Relaxed point defects in Ta4CN3 (P-6m2)

Each is one defect in a periodic cell, named by the atoms that it adds and removes. Nearby atoms may have rearranged, and its site needn't be the most stable one. Unless it was free, the lattice is the bulk crystal's, which may come from another functional.

Cu in place of one Ta atom (C9CuN27Ta35), relaxed in r2SCAN:
72
Lattice="8.8889 5.132 0 -8.8889 5.132 0 2.963 5.132 8.6204" pbc="T T T"
Ta -0.01 1.743 0.002
Cu 2.963 1.711 0
Ta -4.468 4.252 0.002
Ta -1.508 4.292 0
Ta 4.477 4.269 0.002
Ta 7.434 4.292 0
Ta 2.963 6.812 0
Ta 5.926 6.843 0.006
N -1.499 2.558 1.438
C -2.986 5.145 1.421
N -0.002 5.149 1.429
C 2.963 5.105 1.421
N 5.928 5.151 1.438
N -1.466 7.691 1.429
N 1.468 7.688 1.429
N 4.46 7.687 1.438
C 0.023 10.277 1.421
N 1.394 2.616 1.468
N -5.926 5.031 1.468
N -4.357 7.748 1.468
Ta -5.926 6.843 2.786
Ta -1.503 4.286 2.876
Ta 1.486 4.285 2.871
Ta 4.442 4.286 2.874
Ta -2.958 6.835 2.871
Ta 0 6.843 2.871
Ta 2.965 6.819 2.876
Ta 5.926 6.843 2.897
Ta 8.882 6.836 2.874
Ta -1.463 9.422 2.876
Ta 1.473 9.408 2.871
Ta 4.454 9.406 2.874
N 0 5.142 4.31
C 2.966 5.13 4.31
N 5.927 5.155 4.334
N -7.387 7.688 4.286
N -4.464 7.685 4.286
N -1.473 7.693 4.31
N 1.473 7.693 4.31
N 4.464 7.685 4.334
N 7.387 7.688 4.334
C 0 10.267 4.31
N 2.962 10.287 4.286
C 5.923 10.262 4.31
Ta 1.503 4.286 5.744
Ta -2.965 6.819 5.744
Ta 0 6.843 5.75
Ta 2.958 6.835 5.75
Ta -4.454 9.406 5.747
Ta -1.473 9.408 5.75
Ta 1.463 9.422 5.744
Ta 4.446 9.418 5.747
Ta 7.403 9.417 5.75
Ta 0.007 11.968 5.747
Ta 2.963 11.975 5.724
Ta 5.926 6.843 5.834
C 2.986 5.145 7.2
N -1.468 7.688 7.191
N 1.466 7.691 7.191
N 4.357 7.748 7.152
N 7.495 7.748 7.152
N -2.963 10.163 7.152
C 5.926 10.237 7.2
C -0.023 10.277 7.2
N 2.961 10.283 7.183
N 8.891 10.281 7.191
N 1.499 12.822 7.183
N 4.429 12.819 7.183
Ta 4.412 9.401 8.619
Ta 0.01 12.007 8.619
Ta 2.963 11.975 8.614
Ta 4.468 14.516 8.619

Cu in place of one C atom (C8CuN27Ta36), relaxed in r2SCAN:
72
Lattice="8.8889 5.132 0 -8.8889 5.132 0 2.963 5.132 8.6204" pbc="T T T"
Ta -4.412 4.265 0.002
Ta -1.488 4.31 0.002
Ta -5.942 6.833 0.006
Ta -2.989 6.82 0.002
Ta 5.942 6.834 0.006
Ta 0 6.861 0.006
N -1.477 2.603 1.437
N 1.477 2.603 1.437
N -5.896 5.109 1.437
C -2.963 5.132 1.438
C 2.963 5.132 1.435
N 5.896 5.109 1.437
N 0 5.179 1.437
N -4.486 7.674 1.437
N -1.516 7.684 1.437
N 1.516 7.684 1.437
N 4.486 7.674 1.437
Cu 0 10.264 1.437
Ta -1.489 4.31 2.874
Ta 1.488 4.31 2.871
Ta 4.412 4.265 2.871
Ta -5.942 6.834 2.867
Ta -2.988 6.82 2.874
Ta 2.989 6.82 2.871
Ta 5.942 6.833 2.867
Ta 0 6.861 2.867
Ta 8.888 6.958 2.943
Ta -1.581 9.35 2.943
Ta 1.582 9.352 2.943
Ta 4.477 9.398 2.874
N 1.495 2.578 4.322
C 2.963 5.132 4.312
N 5.908 5.138 4.322
N -0.001 5.165 4.313
N -4.473 7.68 4.313
N -1.483 7.677 4.324
N 1.485 7.68 4.322
N 4.474 7.682 4.313
N 7.39 7.71 4.324
C 0 10.264 4.302
N 2.982 10.273 4.324
C 5.926 10.264 4.316
Ta 1.495 4.29 5.742
Ta -2.963 6.825 5.747
Ta 0 6.843 5.747
Ta 2.968 6.824 5.742
Ta 5.926 6.843 5.747
Ta -4.463 9.414 5.742
Ta 4.46 9.418 5.747
Ta 7.392 9.418 5.747
Ta 2.963 11.975 5.747
Ta -1.463 9.414 5.752
Ta 1.468 9.422 5.752
Ta -0.005 11.956 5.752
C 2.963 5.132 7.192
N -1.453 7.68 7.181
N 1.468 7.71 7.172
N 4.462 7.71 7.17
N 7.378 7.682 7.181
N -2.945 10.27 7.172
C 0 10.264 7.182
N 2.964 10.297 7.181
C 5.926 10.264 7.177
N 8.87 10.273 7.17
N 1.478 12.812 7.172
N 4.446 12.809 7.17
Ta 2.964 6.958 8.551
Ta -4.345 9.35 8.551
Ta 4.452 9.442 8.619
Ta 7.375 9.398 8.619
Ta 10.27 9.352 8.551
Ta 5.951 11.952 8.619

Cu in place of one N atom (C9CuN26Ta36), relaxed in r2SCAN:
72
Lattice="8.8889 5.132 0 -8.8889 5.132 0 2.963 5.132 8.6204" pbc="T T T"
Ta -7.412 4.305 0.007
Ta -4.408 4.267 0.001
Ta -1.475 4.277 0.011
Ta 4.422 4.272 0.005
Ta 7.398 4.273 0.004
Ta -2.934 6.819 0.005
Ta 5.902 6.828 0
Ta 0.005 6.876 0.005
Ta 2.966 6.859 0
N -1.541 2.528 1.437
Cu 1.487 2.565 1.438
N -5.875 5.132 1.438
C -2.935 5.12 1.438
N 5.904 5.13 1.438
N 0.007 5.208 1.439
C 2.944 5.161 1.437
N -4.415 7.66 1.438
N -1.464 7.695 1.44
N 1.476 7.724 1.438
N 4.459 7.69 1.436
C -0.031 10.272 1.439
Ta -1.476 4.277 2.865
Ta 4.422 4.273 2.869
Ta 1.493 4.395 2.944
Ta -5.814 6.783 2.941
Ta -2.933 6.821 2.875
Ta 5.903 6.827 2.871
Ta 8.796 6.778 2.945
Ta 0.004 6.876 2.876
Ta 2.965 6.859 2.871
Ta -1.491 9.404 2.876
Ta 1.477 9.437 2.871
Ta 4.482 9.401 2.871
C -2.943 5.128 4.309
C 2.974 5.15 4.325
N 5.917 5.137 4.312
N -0.007 5.169 4.327
N -4.43 7.695 4.329
N -1.465 7.692 4.316
N 1.472 7.709 4.313
N 4.462 7.693 4.308
N 7.378 7.69 4.325
C -0.007 10.248 4.329
N 2.977 10.262 4.328
N 1.498 12.824 4.358
Ta -2.951 6.839 5.747
Ta -0.003 6.848 5.748
Ta 2.969 6.844 5.738
Ta 5.92 6.844 5.737
Ta -4.448 9.415 5.748
Ta -1.469 9.406 5.749
Ta 4.458 9.409 5.737
Ta 7.403 9.418 5.744
Ta 1.487 4.276 5.759
Ta 1.475 9.414 5.752
Ta 0.01 11.969 5.76
Ta 2.963 11.985 5.76
N 4.461 7.693 7.139
C 2.956 5.119 7.171
N -1.465 7.693 7.18
N 1.45 7.691 7.169
N 7.42 7.693 7.168
N -2.95 10.259 7.167
C 0.017 10.255 7.187
N 2.959 10.299 7.171
C 5.94 10.284 7.168
N 8.878 10.273 7.183
N 1.498 12.823 7.189
N 4.439 12.841 7.184
Ta 2.869 6.779 8.553
Ta 4.458 9.527 8.552
Ta -2.851 11.914 8.556
